Relaxed structures from a DFT study of these cases:
- Mo(C6H6)2 adsorbed on a full inhibitor layer of bis(dimethylamino)dimethylsilane (bound by SiMe2(NMe2)2 → SiC4H12N* + C2H6N*; 1.1 per nm²) on bare TiN(100)
- the reaction Mo(C6H6)2 → C12H11Mo* + H* (by C-H scission, on the surface's metal atoms) at a full inhibitor layer of bis(dimethylamino)dimethylsilane (bound by SiMe2(NMe2)2 → SiC4H12N* + C2H6N*; 1.1 per nm²) on bare TiN(100)
- the reaction [C2H6N]* + Mo(C6H6)2 → [C2H6N]Mo(C6H6)* + C6H6 at a full inhibitor layer of bis(dimethylamino)dimethylsilane (bound by SiMe2(NMe2)2 → SiC4H12N* + C2H6N*; 1.1 per nm²) on bare TiN(100)
- Mo(C6H6)2 adsorbed on a full inhibitor layer of bis(dimethylamino)dimethylsilane (bound by SiMe2(NMe2)2 → SiC4H12N* + C2H6N*; 1.1 per nm²), less one molecule per cell, on bare TiN(100)
- the reaction Mo(C6H6)2 → C12H11Mo* + H* (by C-H scission, on the surface's metal atoms) at a full inhibitor layer of bis(dimethylamino)dimethylsilane (bound by SiMe2(NMe2)2 → SiC4H12N* + C2H6N*; 1.1 per nm²), less one molecule per cell, on bare TiN(100)
- the reaction [C2H6N]* + Mo(C6H6)2 → [C2H6N]Mo(C6H6)* + C6H6 at a full inhibitor layer of bis(dimethylamino)dimethylsilane (bound by SiMe2(NMe2)2 → SiC4H12N* + C2H6N*; 1.1 per nm²), less one molecule per cell, on bare TiN(100)

They can include metastable forms and reference structures, such as a clean host or a free molecule. Learned potentials proposed many of the starting structures, and made any amorphous part.

A slab (C18H42MoN84Si2Ti80), relaxed in r2SCAN+rVV10 with the first 80 atoms held:
227
Lattice="13.3585 0 0 0 13.3585 0 0 0 27.5" pbc="T T F"
N 0 0 6
N 6.679 0 6
Ti 4.676 0.668 6
Ti 11.355 0.668 6
N 2.672 1.336 6
N 9.351 1.336 6
Ti 0.668 2.004 6
Ti 7.347 2.004 6
N 5.343 2.672 6
N 12.023 2.672 6
Ti 3.34 3.34 6
Ti 10.019 3.34 6
N 1.336 4.008 6
N 8.015 4.008 6
Ti 6.011 4.676 6
Ti 12.691 4.676 6
N 4.008 5.343 6
N 10.687 5.343 6
Ti 2.004 6.011 6
Ti 8.683 6.011 6
N 0 6.679 6
N 6.679 6.679 6
Ti 4.676 7.347 6
Ti 11.355 7.347 6
N 2.672 8.015 6
N 9.351 8.015 6
Ti 0.668 8.683 6
Ti 7.347 8.683 6
N 5.343 9.351 6
N 12.023 9.351 6
Ti 3.34 10.019 6
Ti 10.019 10.019 6
N 1.336 10.687 6
N 8.015 10.687 6
Ti 6.011 11.355 6
Ti 12.691 11.355 6
N 4.008 12.023 6
N 10.687 12.023 6
Ti 2.004 12.691 6
Ti 8.683 12.691 6
Ti 0 0 8.112
Ti 6.679 0 8.112
N 4.676 0.668 8.112
N 11.355 0.668 8.112
Ti 2.672 1.336 8.112
Ti 9.351 1.336 8.112
N 0.668 2.004 8.112
N 7.347 2.004 8.112
Ti 5.343 2.672 8.112
Ti 12.023 2.672 8.112
N 3.34 3.34 8.112
N 10.019 3.34 8.112
Ti 1.336 4.008 8.112
Ti 8.015 4.008 8.112
N 6.011 4.676 8.112
N 12.691 4.676 8.112
Ti 4.008 5.343 8.112
Ti 10.687 5.343 8.112
N 2.004 6.011 8.112
N 8.683 6.011 8.112
Ti 0 6.679 8.112
Ti 6.679 6.679 8.112
N 4.676 7.347 8.112
N 11.355 7.347 8.112
Ti 2.672 8.015 8.112
Ti 9.351 8.015 8.112
N 0.668 8.683 8.112
N 7.347 8.683 8.112
Ti 5.343 9.351 8.112
Ti 12.023 9.351 8.112
N 3.34 10.019 8.112
N 10.019 10.019 8.112
Ti 1.336 10.687 8.112
Ti 8.015 10.687 8.112
N 6.011 11.355 8.112
N 12.691 11.355 8.112
Ti 4.008 12.023 8.112
Ti 10.687 12.023 8.112
N 2.004 12.691 8.112
N 8.683 12.691 8.112
Ti 11.354 7.338 10.118
Ti 11.379 0.645 10.207
Ti 4.693 0.659 10.184
N 2.682 1.33 10.234
N 9.359 1.34 10.229
Ti 0.671 1.985 10.2
Ti 7.327 1.986 10.221
N 5.341 2.666 10.241
N 12.023 2.677 10.225
Ti 3.347 3.33 10.219
Ti 10.024 3.367 10.214
N 1.326 4.01 10.237
N 8.01 4.007 10.221
Ti 6.002 4.672 10.219
Ti 12.659 4.708 10.242
N 3.999 5.352 10.238
N 10.687 5.358 10.243
Ti 1.992 6.024 10.22
Ti 8.716 6.019 10.218
N 6.682 6.676 10.233
Ti 4.678 7.371 10.2
N 2.661 8.019 10.24
Ti 0.635 8.679 10.241
Ti 7.322 8.689 10.229
Ti 3.374 10.011 10.229
Ti 10.048 9.998 10.233
N 8.025 10.677 10.239
Ti 6.008 11.351 10.23
N 4.007 12.024 10.246
Ti 1.985 12.691 10.237
Ti 8.665 12.691 10.217
N 0.004 13.354 10.243
N 6.677 13.351 10.235
N 13.349 6.683 10.256
N 9.351 8.015 10.251
N 5.349 9.352 10.259
N 12.024 9.352 10.263
N 1.34 10.678 10.267
Ti 12.702 11.369 10.28
N 10.686 12.016 10.263
Ti 2.612 1.381 12.226
Ti 9.365 1.372 12.203
Ti 5.357 2.75 12.237
Ti 12.042 2.683 12.207
Ti 1.334 4.024 12.214
Ti 8.001 4.004 12.203
Ti 3.981 5.345 12.225
Ti 6.671 6.655 12.214
Ti 2.67 8.018 12.232
Ti 8.023 10.665 12.224
Ti 3.993 11.934 12.242
N 11.34 0.697 12.309
N 0.684 2.045 12.295
Ti 10.622 5.245 12.341
N 8.664 6.012 12.33
Ti 0.035 6.655 12.283
N 4.667 7.319 12.324
Ti 9.322 8.022 12.259
Ti 12.019 9.357 12.304
Ti 1.361 10.662 12.3
N 6.024 11.355 12.345
Ti 10.642 12.032 12.287
N 2.052 12.709 12.335
Ti 6.813 13.339 12.302
Ti 13.347 0.008 12.431
N 7.343 2.01 12.359
N 3.334 3.344 12.395
N 10.008 3.319 12.361
N 5.997 4.677 12.393
N 12.682 4.673 12.404
N 1.986 6.023 12.388
N 0.664 8.664 12.389
N 7.369 8.664 12.373
N 3.347 10.014 12.376
N 10.013 10.006 12.392
N 12.685 11.337 12.358
N 8.71 12.693 12.387
Ti 5.369 9.321 12.514
N 4.679 0.666 12.775
N 11.276 7.307 13.129
Mo 12.908 11.72 14.427
N 0.08 0.435 14.504
H 2.167 0.369 14.527
Si 4.994 0.397 14.462
H 12.035 8.824 14.537
N 5.284 9.137 14.521
N 6.748 0.019 14.638
H 11.435 1.024 14.742
H 12.647 2.344 14.666
H 8.442 4.178 14.656
N 10.303 5.165 14.681
H 8.333 5.953 14.742
H 3.202 9.245 14.7
H 1.462 1.979 14.844
Si 11.127 6.763 14.77
H 6.578 11.266 14.777
H 7.356 2.037 14.854
H 7.34 9.012 14.898
H 4.612 11.303 14.865
H 3.065 12.153 14.901
H 8.657 0.841 14.96
C 1.351 0.895 15.018
C 12.437 1.327 15.039
H 10.53 3.118 15.027
H 0.083 5.789 14.953
H 8.217 11.926 14.998
H 5.179 2.821 15.087
H 12.036 4.055 15.055
C 8.899 5.09 15.079
H 3.881 7.631 15.06
C 4.052 8.725 15.15
H 1.067 9.211 15.089
C 12.302 9.678 15.141
C 7.61 1.049 15.227
H 6.46 7.513 15.24
H 10.28 10.49 15.179
C 7.151 12.083 15.209
C 4.123 12.243 15.154
C 10.989 4.06 15.338
C 6.395 8.625 15.28
C 0.318 9.92 15.416
C 4.664 1.936 15.48
H 3.601 2.181 15.501
H 9.247 8.291 15.474
C 11.311 10.648 15.467
C 12.799 6.43 15.568
H 13.333 7.36 15.756
C 10.043 7.728 15.968
H 1.452 0.729 16.103
H 12.481 1.391 16.138
H 8.8 5.001 16.17
H 4.044 8.954 16.228
H 4.178 12.286 16.249
H 7.543 1.043 16.324
H 6.32 8.887 16.348
C 0.673 11.022 16.267
C 11.675 11.741 16.322
H 7.019 12.066 16.3
H 10.922 4.13 16.434
H 5.002 1.8 16.512
H 12.679 5.929 16.532
H 10.626 8.438 16.551
H 1.703 11.174 16.558
H 10.929 12.468 16.619
H 9.561 7.037 16.663
C 13.01 11.862 16.762
H 13.291 12.734 17.343

A slab (C18H30MoN82SiTi80), relaxed in r2SCAN+rVV10 with the first 80 atoms held:
212
Lattice="13.3585 0 0 0 13.3585 0 0 0 25" pbc="T T F"
N 0 0 6
N 6.679 0 6
Ti 4.676 0.668 6
Ti 11.355 0.668 6
N 2.672 1.336 6
N 9.351 1.336 6
Ti 0.668 2.004 6
Ti 7.347 2.004 6
N 5.343 2.672 6
N 12.023 2.672 6
Ti 3.34 3.34 6
Ti 10.019 3.34 6
N 1.336 4.008 6
N 8.015 4.008 6
Ti 6.011 4.676 6
Ti 12.691 4.676 6
N 4.008 5.343 6
N 10.687 5.343 6
Ti 2.004 6.011 6
Ti 8.683 6.011 6
N 0 6.679 6
N 6.679 6.679 6
Ti 4.676 7.347 6
Ti 11.355 7.347 6
N 2.672 8.015 6
N 9.351 8.015 6
Ti 0.668 8.683 6
Ti 7.347 8.683 6
N 5.343 9.351 6
N 12.023 9.351 6
Ti 3.34 10.019 6
Ti 10.019 10.019 6
N 1.336 10.687 6
N 8.015 10.687 6
Ti 6.011 11.355 6
Ti 12.691 11.355 6
N 4.008 12.023 6
N 10.687 12.023 6
Ti 2.004 12.691 6
Ti 8.683 12.691 6
Ti 0 0 8.112
Ti 6.679 0 8.112
N 4.676 0.668 8.112
N 11.355 0.668 8.112
Ti 2.672 1.336 8.112
Ti 9.351 1.336 8.112
N 0.668 2.004 8.112
N 7.347 2.004 8.112
Ti 5.343 2.672 8.112
Ti 12.023 2.672 8.112
N 3.34 3.34 8.112
N 10.019 3.34 8.112
Ti 1.336 4.008 8.112
Ti 8.015 4.008 8.112
N 6.011 4.676 8.112
N 12.691 4.676 8.112
Ti 4.008 5.343 8.112
Ti 10.687 5.343 8.112
N 2.004 6.011 8.112
N 8.683 6.011 8.112
Ti 0 6.679 8.112
Ti 6.679 6.679 8.112
N 4.676 7.347 8.112
N 11.355 7.347 8.112
Ti 2.672 8.015 8.112
Ti 9.351 8.015 8.112
N 0.668 8.683 8.112
N 7.347 8.683 8.112
Ti 5.343 9.351 8.112
Ti 12.023 9.351 8.112
N 3.34 10.019 8.112
N 10.019 10.019 8.112
Ti 1.336 10.687 8.112
Ti 8.015 10.687 8.112
N 6.011 11.355 8.112
N 12.691 11.355 8.112
Ti 4.008 12.023 8.112
Ti 10.687 12.023 8.112
N 2.004 12.691 8.112
N 8.683 12.691 8.112
N -0.001 -0.001 10.235
Ti 4.691 0.664 10.215
Ti 11.356 0.662 10.218
N 2.677 1.331 10.243
N 9.355 1.338 10.236
Ti 0.671 2.003 10.224
Ti 7.337 1.99 10.236
N 5.343 2.669 10.237
N 12.022 2.672 10.239
Ti 3.342 3.329 10.224
Ti 10.019 3.341 10.213
N 1.334 4.009 10.237
N 8.015 4.009 10.236
Ti 6.006 4.671 10.229
Ti 12.687 4.68 10.215
N 10.687 5.346 10.238
N 4.007 5.351 10.238
Ti 2.005 6.012 10.217
Ti 8.688 6.017 10.214
N 0.003 6.681 10.24
N 6.68 6.68 10.239
Ti 11.359 7.349 10.225
Ti 4.683 7.373 10.208
N 2.669 8.016 10.237
N 9.343 8.019 10.241
Ti 0.66 8.689 10.226
Ti 7.312 8.696 10.222
N 12.021 9.35 10.236
Ti 3.372 10.011 10.232
Ti 10.027 10.016 10.224
N 1.342 10.684 10.238
N 8.017 10.685 10.239
Ti 6.002 11.352 10.238
Ti 12.686 11.353 10.202
N 4.007 12.024 10.241
N 10.681 12.023 10.237
Ti 2.007 12.689 10.235
Ti 8.666 12.698 10.24
N 6.678 13.353 10.243
N 5.344 9.354 10.262
Ti 2.579 1.366 12.233
Ti 9.374 1.356 12.226
Ti 12.034 2.673 12.232
Ti 5.361 2.77 12.235
Ti 1.335 4.024 12.228
Ti 8.032 4.014 12.223
Ti 10.684 5.342 12.23
Ti 3.987 5.35 12.224
Ti 0 6.679 12.232
Ti 6.677 6.666 12.228
Ti 2.671 8.02 12.229
Ti 9.355 8.009 12.225
Ti 12.024 9.362 12.245
Ti 1.305 10.691 12.231
Ti 8.018 10.669 12.224
Ti 3.968 11.933 12.238
Ti 10.685 12.023 12.243
Ti 13.345 13.34 12.232
N 4.667 7.325 12.331
N 12.686 11.353 12.316
Ti 6.807 13.34 12.313
N 11.359 0.673 12.38
N 0.663 2.007 12.404
N 7.352 2.016 12.374
N 3.334 3.343 12.387
N 10.026 3.344 12.391
N 6.011 4.684 12.403
N 12.689 4.682 12.387
N 2 6.018 12.391
N 8.688 6.014 12.388
N 11.353 7.345 12.394
N 0.665 8.681 12.378
N 7.354 8.676 12.368
N 3.329 10.018 12.373
N 10.013 10.009 12.37
N 6.013 11.358 12.351
N 1.998 12.691 12.39
N 8.708 12.685 12.405
Ti 5.357 9.328 12.535
N 4.657 0.678 12.7
Si 4.932 0.577 14.403
N 5.265 9.168 14.535
N 6.629 0.052 14.654
H 3.172 9.099 14.662
H 5.27 3.06 14.845
H 3.913 11.651 14.81
H 7.442 1.996 14.862
H 7.333 9.15 14.914
H 6.15 11.348 14.862
H 7.864 11.759 15.032
H 8.595 0.668 15.061
H 3.65 2.52 15.246
H 3.987 7.601 15.186
C 4.058 8.708 15.174
H 11.029 9.09 15.21
C 11.654 9.978 15.219
C 11.052 11.27 15.232
H 9.971 11.36 15.224
C 3.837 12.662 15.235
H 2.791 12.972 15.181
H 11.407 0.058 15.3
C 7.567 0.996 15.27
C 4.702 2.223 15.272
C 6.4 8.764 15.329
H 0.17 8.874 15.269
C 13.069 9.855 15.264
C 0.523 11.019 15.324
C 6.842 12.088 15.257
C 13.278 12.308 15.335
C 11.864 12.433 15.282
H 6.503 7.66 15.382
H 1.601 10.923 15.399
H 0.536 13.199 15.406
H 3.998 9.037 16.226
H 5.01 2.141 16.319
H 4.115 12.563 16.29
H 7.442 1.027 16.36
H 6.312 9.116 16.371
H 6.742 12.131 16.351
Mo 12.4 11.102 17.046
H 10.128 9.872 18.685
H 12.252 8.556 18.752
C 12.285 9.638 18.8
C 11.08 10.383 18.76
C 11.125 11.799 18.811
H 10.206 12.371 18.762
H 12.404 0.191 18.9
H 1.093 9.734 18.865
C 0.172 10.305 18.867
C 0.216 11.721 18.9
H 1.171 12.233 18.937
C 12.37 12.467 18.884

A slab (C18H30MoN82SiTi80), relaxed in r2SCAN+rVV10 with the first 80 atoms held:
212
Lattice="13.3585 0 0 0 13.3585 0 0 0 25" pbc="T T F"
N 0 0 6
N 6.679 0 6
Ti 4.676 0.668 6
Ti 11.355 0.668 6
N 2.672 1.336 6
N 9.351 1.336 6
Ti 0.668 2.004 6
Ti 7.347 2.004 6
N 5.343 2.672 6
N 12.023 2.672 6
Ti 3.34 3.34 6
Ti 10.019 3.34 6
N 1.336 4.008 6
N 8.015 4.008 6
Ti 6.011 4.676 6
Ti 12.691 4.676 6
N 4.008 5.343 6
N 10.687 5.343 6
Ti 2.004 6.011 6
Ti 8.683 6.011 6
N 0 6.679 6
N 6.679 6.679 6
Ti 4.676 7.347 6
Ti 11.355 7.347 6
N 2.672 8.015 6
N 9.351 8.015 6
Ti 0.668 8.683 6
Ti 7.347 8.683 6
N 5.343 9.351 6
N 12.023 9.351 6
Ti 3.34 10.019 6
Ti 10.019 10.019 6
N 1.336 10.687 6
N 8.015 10.687 6
Ti 6.011 11.355 6
Ti 12.691 11.355 6
N 4.008 12.023 6
N 10.687 12.023 6
Ti 2.004 12.691 6
Ti 8.683 12.691 6
Ti 0 0 8.112
Ti 6.679 0 8.112
N 4.676 0.668 8.112
N 11.355 0.668 8.112
Ti 2.672 1.336 8.112
Ti 9.351 1.336 8.112
N 0.668 2.004 8.112
N 7.347 2.004 8.112
Ti 5.343 2.672 8.112
Ti 12.023 2.672 8.112
N 3.34 3.34 8.112
N 10.019 3.34 8.112
Ti 1.336 4.008 8.112
Ti 8.015 4.008 8.112
N 6.011 4.676 8.112
N 12.691 4.676 8.112
Ti 4.008 5.343 8.112
Ti 10.687 5.343 8.112
N 2.004 6.011 8.112
N 8.683 6.011 8.112
Ti 0 6.679 8.112
Ti 6.679 6.679 8.112
N 4.676 7.347 8.112
N 11.355 7.347 8.112
Ti 2.672 8.015 8.112
Ti 9.351 8.015 8.112
N 0.668 8.683 8.112
N 7.347 8.683 8.112
Ti 5.343 9.351 8.112
Ti 12.023 9.351 8.112
N 3.34 10.019 8.112
N 10.019 10.019 8.112
Ti 1.336 10.687 8.112
Ti 8.015 10.687 8.112
N 6.011 11.355 8.112
N 12.691 11.355 8.112
Ti 4.008 12.023 8.112
Ti 10.687 12.023 8.112
N 2.004 12.691 8.112
N 8.683 12.691 8.112
Ti 4.691 0.664 10.217
Ti 11.357 0.664 10.217
N 2.677 1.331 10.243
N 9.355 1.338 10.235
Ti 0.671 2.003 10.224
Ti 7.338 1.991 10.236
N 5.343 2.669 10.237
N 12.022 2.672 10.239
Ti 3.342 3.329 10.224
Ti 10.019 3.341 10.213
N 1.335 4.009 10.237
N 8.016 4.009 10.236
Ti 6.006 4.671 10.229
Ti 12.687 4.679 10.215
N 10.687 5.346 10.238
N 4.007 5.352 10.238
Ti 2.005 6.012 10.217
Ti 8.688 6.018 10.214
N 0.003 6.681 10.24
N 6.68 6.68 10.239
Ti 11.36 7.349 10.226
Ti 4.684 7.373 10.208
N 2.669 8.016 10.237
N 9.344 8.019 10.241
Ti 0.661 8.689 10.226
Ti 7.313 8.696 10.222
N 12.022 9.35 10.236
Ti 3.372 10.011 10.233
Ti 10.027 10.014 10.223
N 1.342 10.684 10.238
N 8.017 10.686 10.239
Ti 6.002 11.352 10.239
Ti 12.687 11.352 10.203
N 4.008 12.024 10.242
N 10.681 12.023 10.237
Ti 2.007 12.689 10.236
Ti 8.665 12.698 10.239
N -0.001 13.357 10.235
N 6.678 13.353 10.242
N 5.344 9.354 10.262
Ti 2.579 1.365 12.233
Ti 9.375 1.356 12.226
Ti 12.035 2.672 12.232
Ti 5.361 2.77 12.235
Ti 1.335 4.024 12.228
Ti 8.032 4.014 12.223
Ti 10.685 5.342 12.231
Ti 3.987 5.35 12.224
Ti 0 6.678 12.231
Ti 6.677 6.666 12.229
Ti 2.672 8.021 12.228
Ti 9.356 8.01 12.226
Ti 12.024 9.362 12.248
Ti 1.304 10.692 12.234
Ti 8.018 10.67 12.225
Ti 3.97 11.933 12.238
Ti 10.684 12.022 12.24
Ti 13.345 13.341 12.232
N 4.667 7.325 12.331
N 12.684 11.353 12.316
Ti 6.809 13.342 12.312
N 11.36 0.672 12.384
N 0.663 2.007 12.404
N 7.353 2.016 12.373
N 3.334 3.343 12.387
N 10.026 3.344 12.391
N 6.011 4.685 12.403
N 12.69 4.681 12.387
N 2 6.018 12.391
N 8.689 6.014 12.388
N 11.354 7.344 12.393
N 0.665 8.679 12.372
N 7.354 8.676 12.367
N 3.329 10.018 12.374
N 10.014 10.01 12.373
N 6.013 11.359 12.352
N 1.999 12.692 12.391
N 8.709 12.686 12.404
Ti 5.358 9.328 12.535
N 4.658 0.678 12.7
Si 4.939 0.583 14.403
N 5.267 9.171 14.536
N 6.636 0.06 14.652
H 3.174 9.09 14.662
H 5.286 3.067 14.832
H 3.935 11.658 14.834
H 7.446 2.006 14.853
H 7.335 9.167 14.916
H 6.166 11.354 14.862
H 7.881 11.774 15.027
H 8.601 0.681 15.055
H 3.663 2.537 15.236
H 3.997 7.599 15.194
C 4.063 8.706 15.176
H 0.333 8.815 15.204
H 11.185 8.906 15.245
C 11.764 9.824 15.241
C 13.184 9.772 15.228
C 3.846 12.674 15.245
H 2.799 12.975 15.18
C 7.573 1.008 15.264
C 4.714 2.236 15.263
C 6.405 8.772 15.329
H 1.667 10.929 15.297
C 0.584 10.973 15.265
H 10.018 11.12 15.326
C 11.101 11.085 15.295
C 6.857 12.097 15.255
C 13.277 12.231 15.314
C 11.858 12.286 15.32
H 6.517 7.669 15.379
H 0.494 13.151 15.365
H 11.355 13.246 15.37
H 3.999 9.04 16.227
H 5.022 2.157 16.31
H 6.76 12.14 16.35
H 4.117 12.591 16.303
H 7.448 1.042 16.354
H 6.314 9.121 16.372
Mo 12.54 10.966 17.046
H 0.299 8.639 18.694
H 11.164 8.82 18.761
C 13.187 9.612 18.756
C 11.773 9.715 18.795
H 1.704 10.705 18.768
C 0.624 10.783 18.804
C 11.158 10.987 18.866
H 10.077 11.065 18.881
C 0.008 12.056 18.874
C 11.953 12.16 18.895
H 0.617 12.951 18.9
H 11.483 13.134 18.943

A slab (C18H30MoN82SiTi80), relaxed in r2SCAN+rVV10 with the first 80 atoms held:
212
Lattice="13.3585 0 0 0 13.3585 0 0 0 25" pbc="T T F"
N 0 0 6
N 6.679 0 6
Ti 4.676 0.668 6
Ti 11.355 0.668 6
N 2.672 1.336 6
N 9.351 1.336 6
Ti 0.668 2.004 6
Ti 7.347 2.004 6
N 5.343 2.672 6
N 12.023 2.672 6
Ti 3.34 3.34 6
Ti 10.019 3.34 6
N 1.336 4.008 6
N 8.015 4.008 6
Ti 6.011 4.676 6
Ti 12.691 4.676 6
N 4.008 5.343 6
N 10.687 5.343 6
Ti 2.004 6.011 6
Ti 8.683 6.011 6
N 0 6.679 6
N 6.679 6.679 6
Ti 4.676 7.347 6
Ti 11.355 7.347 6
N 2.672 8.015 6
N 9.351 8.015 6
Ti 0.668 8.683 6
Ti 7.347 8.683 6
N 5.343 9.351 6
N 12.023 9.351 6
Ti 3.34 10.019 6
Ti 10.019 10.019 6
N 1.336 10.687 6
N 8.015 10.687 6
Ti 6.011 11.355 6
Ti 12.691 11.355 6
N 4.008 12.023 6
N 10.687 12.023 6
Ti 2.004 12.691 6
Ti 8.683 12.691 6
Ti 0 0 8.112
Ti 6.679 0 8.112
N 4.676 0.668 8.112
N 11.355 0.668 8.112
Ti 2.672 1.336 8.112
Ti 9.351 1.336 8.112
N 0.668 2.004 8.112
N 7.347 2.004 8.112
Ti 5.343 2.672 8.112
Ti 12.023 2.672 8.112
N 3.34 3.34 8.112
N 10.019 3.34 8.112
Ti 1.336 4.008 8.112
Ti 8.015 4.008 8.112
N 6.011 4.676 8.112
N 12.691 4.676 8.112
Ti 4.008 5.343 8.112
Ti 10.687 5.343 8.112
N 2.004 6.011 8.112
N 8.683 6.011 8.112
Ti 0 6.679 8.112
Ti 6.679 6.679 8.112
N 4.676 7.347 8.112
N 11.355 7.347 8.112
Ti 2.672 8.015 8.112
Ti 9.351 8.015 8.112
N 0.668 8.683 8.112
N 7.347 8.683 8.112
Ti 5.343 9.351 8.112
Ti 12.023 9.351 8.112
N 3.34 10.019 8.112
N 10.019 10.019 8.112
Ti 1.336 10.687 8.112
Ti 8.015 10.687 8.112
N 6.011 11.355 8.112
N 12.691 11.355 8.112
Ti 4.008 12.023 8.112
Ti 10.687 12.023 8.112
N 2.004 12.691 8.112
N 8.683 12.691 8.112
Ti 4.691 0.663 10.241
Ti 11.36 0.664 10.212
N 2.675 1.325 10.243
N 9.356 1.335 10.233
Ti 0.675 2.006 10.223
Ti 7.34 1.991 10.231
N 5.343 2.67 10.236
N 12.023 2.67 10.237
Ti 3.341 3.334 10.222
Ti 10.019 3.338 10.212
N 1.334 4.012 10.236
N 8.016 4.011 10.235
Ti 6.005 4.671 10.227
Ti 12.686 4.675 10.217
N 4.008 5.356 10.239
N 10.689 5.35 10.236
Ti 2.003 6.014 10.219
Ti 8.69 6.023 10.221
N 0.004 6.688 10.244
N 6.681 6.681 10.238
Ti 4.688 7.378 10.209
Ti 11.368 7.371 10.221
N 2.664 8.017 10.242
N 9.345 8.02 10.235
Ti 0.651 8.724 10.232
Ti 7.318 8.698 10.219
Ti 3.347 10.019 10.242
Ti 10.05 10.004 10.216
N 1.342 10.683 10.24
N 8.02 10.686 10.236
Ti 5.992 11.348 10.236
Ti 12.706 11.32 10.224
N 4.003 12.023 10.243
N 10.689 12.02 10.242
Ti 1.998 12.657 10.236
Ti 8.659 12.699 10.235
N 13.357 13.349 10.245
N 6.675 13.352 10.242
N 5.34 9.354 10.256
N 12.022 9.351 10.252
Ti 2.583 1.37 12.227
Ti 9.377 1.354 12.224
Ti 12.034 2.671 12.231
Ti 5.359 2.768 12.234
Ti 1.336 4.026 12.228
Ti 8.033 4.015 12.222
Ti 10.684 5.336 12.224
Ti 3.988 5.35 12.225
Ti -0.001 6.678 12.236
Ti 6.679 6.665 12.228
Ti 2.679 8.02 12.232
Ti 9.354 8.012 12.234
Ti 8.014 10.675 12.218
Ti 3.972 11.93 12.246
Ti 10.676 12.023 12.231
Ti 13.346 13.348 12.235
N 4.668 7.327 12.332
N 11.354 7.331 12.328
N 9.992 10.027 12.303
N 6.014 11.359 12.343
Ti 6.808 13.345 12.314
N 11.36 0.669 12.383
N 0.664 2.005 12.398
N 7.354 2.017 12.365
N 3.334 3.344 12.384
N 10.026 3.342 12.387
N 6.012 4.684 12.401
N 12.689 4.68 12.387
N 2 6.017 12.385
N 8.69 6.012 12.389
N 0.661 8.67 12.367
N 7.354 8.68 12.354
N 3.349 10.008 12.353
Ti 1.297 10.687 12.444
N 12.68 11.357 12.371
N 2.001 12.704 12.363
N 8.709 12.686 12.398
Ti 12.011 9.341 12.458
Ti 5.373 9.322 12.562
N 4.663 0.679 12.669
H 1.394 10.688 14.21
Si 4.917 0.548 14.386
H 10.121 7.583 14.47
N 5.353 9.157 14.529
N 6.627 0.06 14.635
C 11.443 9.334 14.58
H 3.261 9.234 14.744
H 3.914 11.593 14.744
H 5.211 3.035 14.844
H 1.314 7.845 14.814
H 6.21 11.344 14.848
H 7.388 2.028 14.852
H 7.432 9.12 14.874
H 13.195 5.821 14.952
H 7.915 11.807 15.048
H 8.574 0.73 15.061
C 10.449 8.431 15.081
H 2.778 12.871 15.132
H 3.593 2.469 15.223
H 4 7.677 15.227
C 4.138 8.776 15.211
H 12.671 11.008 15.207
C 6.878 12.103 15.249
C 3.835 12.603 15.171
C 7.537 1.031 15.258
C 4.649 2.187 15.257
C 6.5 8.763 15.313
H 6.583 7.66 15.402
C 11.877 10.33 15.506
C 0.001 6.445 15.829
C 0.867 7.563 15.761
H 4.123 12.488 16.222
H 7.401 1.057 16.347
H 4.945 2.102 16.307
H 4.151 9.102 16.263
H 6.436 9.152 16.342
H 6.755 12.149 16.339
C 9.933 8.491 16.403
Mo 12.214 8.3 16.481
H 9.196 7.767 16.734
H 1.694 9.268 16.818
C 11.39 10.399 16.839
C 1.065 8.39 16.896
C 12.675 6.147 17.037
H 12 5.3 17.088
C 10.417 9.475 17.296
H 11.783 11.145 17.521
C 0.417 8.066 18.117
C 12.905 6.951 18.185
H 10.051 9.52 18.315
H 0.558 8.694 18.989
H 12.38 6.734 19.108
